Relaxed structures from a DFT study of CN adsorbed on Sc/Si-terminated ScSi(010) (axes c < a < b)

They can include metastable forms and reference structures, such as a clean host or a free molecule. Learned potentials proposed many of the starting structures, and made any amorphous part.

A slab (CNSc32Si32), relaxed in rev-vdW-DF2 with the first 32 atoms held:
66
Lattice="10.8048 0 0 -0.896 10.7675 0 0 0 22.5" pbc="T T F"
Sc 0.619 0.673 6
Sc 6.022 0.673 6
Sc 3.096 3.365 6
Sc 8.499 3.365 6
Sc 0.171 6.057 6
Sc 5.574 6.057 6
Sc 2.648 8.749 6
Sc 8.051 8.749 6
Si 3.321 0.673 6.562
Si 8.723 0.673 6.562
Si 0.395 3.365 6.562
Si 5.798 3.365 6.562
Si 2.873 6.057 6.562
Si 8.275 6.057 6.562
Si -0.053 8.749 6.562
Si 5.35 8.749 6.562
Si 4.559 2.019 8.182
Si 9.961 2.019 8.182
Si 1.634 4.711 8.182
Si 7.036 4.711 8.182
Si 4.111 7.403 8.182
Si 9.514 7.403 8.182
Si 1.186 10.095 8.182
Si 6.588 10.095 8.182
Sc 1.858 2.019 8.744
Sc 7.26 2.019 8.744
Sc 4.335 4.711 8.744
Sc 9.738 4.711 8.744
Sc 1.41 7.403 8.744
Sc 6.812 7.403 8.744
Sc 3.887 10.095 8.744
Sc 9.289 10.095 8.744
Sc 4.553 2.027 10.925
Sc 9.957 2.015 10.95
Sc 1.635 4.713 10.938
Sc 7.037 4.712 10.938
Sc 4.116 7.408 10.948
Sc 9.522 7.398 10.925
Sc 1.186 10.095 10.938
Sc 6.589 10.097 10.946
Si 1.85 2.018 11.499
Si 7.262 2.021 11.503
Si 4.338 4.721 11.5
Si 9.736 4.703 11.499
Si 1.42 7.407 11.5
Si 6.815 7.407 11.497
Si 3.89 10.097 11.497
Si 9.29 10.097 11.502
Si 5.988 0.703 13.09
Si 8.083 8.718 13.091
Si 0.608 0.669 13.162
Si 3.091 3.372 13.154
Si 8.495 3.354 13.162
Si 0.178 6.052 13.154
Si 5.58 6.074 13.165
Si 2.664 8.756 13.164
Sc 3.315 0.684 13.574
Sc 0.392 3.362 13.587
Sc 5.788 3.374 13.576
Sc 2.878 6.063 13.584
Sc 8.286 6.053 13.575
Sc -0.044 8.74 13.576
Sc 5.397 8.801 13.706
Sc 8.683 0.631 13.757
C 6.46 9.96 15.465
N 8.116 0.019 15.844

A slab (CNSc32Si32), relaxed in rev-vdW-DF2 with the first 32 atoms held:
66
Lattice="10.8048 0 0 -0.896 10.7675 0 0 0 22.5" pbc="T T F"
Sc 0.619 0.673 6
Sc 6.022 0.673 6
Sc 3.096 3.365 6
Sc 8.499 3.365 6
Sc 0.171 6.057 6
Sc 5.574 6.057 6
Sc 2.648 8.749 6
Sc 8.051 8.749 6
Si 3.321 0.673 6.562
Si 8.723 0.673 6.562
Si 0.395 3.365 6.562
Si 5.798 3.365 6.562
Si 2.873 6.057 6.562
Si 8.275 6.057 6.562
Si -0.053 8.749 6.562
Si 5.35 8.749 6.562
Si 4.559 2.019 8.182
Si 9.961 2.019 8.182
Si 1.634 4.711 8.182
Si 7.036 4.711 8.182
Si 4.111 7.403 8.182
Si 9.514 7.403 8.182
Si 1.186 10.095 8.182
Si 6.588 10.095 8.182
Sc 1.858 2.019 8.744
Sc 7.26 2.019 8.744
Sc 4.335 4.711 8.744
Sc 9.738 4.711 8.744
Sc 1.41 7.403 8.744
Sc 6.812 7.403 8.744
Sc 3.887 10.095 8.744
Sc 9.289 10.095 8.744
Sc 4.535 2.018 10.938
Sc 9.958 2.018 10.941
Sc 1.634 4.714 10.941
Sc 7.035 4.706 10.935
Sc 4.136 7.403 10.939
Sc 9.518 7.404 10.936
Sc 1.184 10.118 10.938
Sc 6.589 10.069 10.939
Si 1.839 2.036 11.531
Si 7.246 2.004 11.457
Si 4.334 4.71 11.509
Si 9.738 4.71 11.52
Si 1.423 7.418 11.457
Si 6.833 7.383 11.525
Si 3.887 10.094 11.489
Si 9.29 10.095 11.509
Si 6.019 0.668 13.144
Si 8.449 3.321 13.072
Si 0.21 6.109 13.073
Si 2.652 8.751 13.144
Si 0.608 0.694 13.175
Si 3.074 3.374 13.175
Si 5.601 6.046 13.175
Si 8.063 8.721 13.175
Sc 3.324 0.669 13.578
Sc 8.709 0.664 13.576
Sc 5.79 3.349 13.574
Sc 2.88 6.071 13.576
Sc -0.038 8.758 13.574
Sc 5.348 8.75 13.578
Sc 8.36 5.977 13.742
Sc 0.311 3.441 13.78
C 9.618 4.813 15.366
N 10.434 4.059 15.803
